Relaxed structures from a DFT study of gaseous AsH3; name: arsine

They can include metastable forms and fragments. An ion may have rearranged or come apart. Learned potentials proposed many of the starting structures.

The neutral form of AsH3 (1 As and 3 H atoms, singlet), relaxed in ωB97X-D3(BJ):
4
pbc="F F F"
As 0.224 -0.542 0.216
H -0.836 -0.45 -0.864
H -0.477 0.477 1.092
H 1.089 0.514 -0.445

The cation of AsH3 (1 As and 3 H atoms, charge +1, doublet), relaxed in ωB97X-D3(BJ):
4
pbc="F F F"
As 0.126 -0.263 0.128
H -0.864 -0.721 -0.892
H -0.519 0.486 1.247
H 1.257 0.497 -0.483
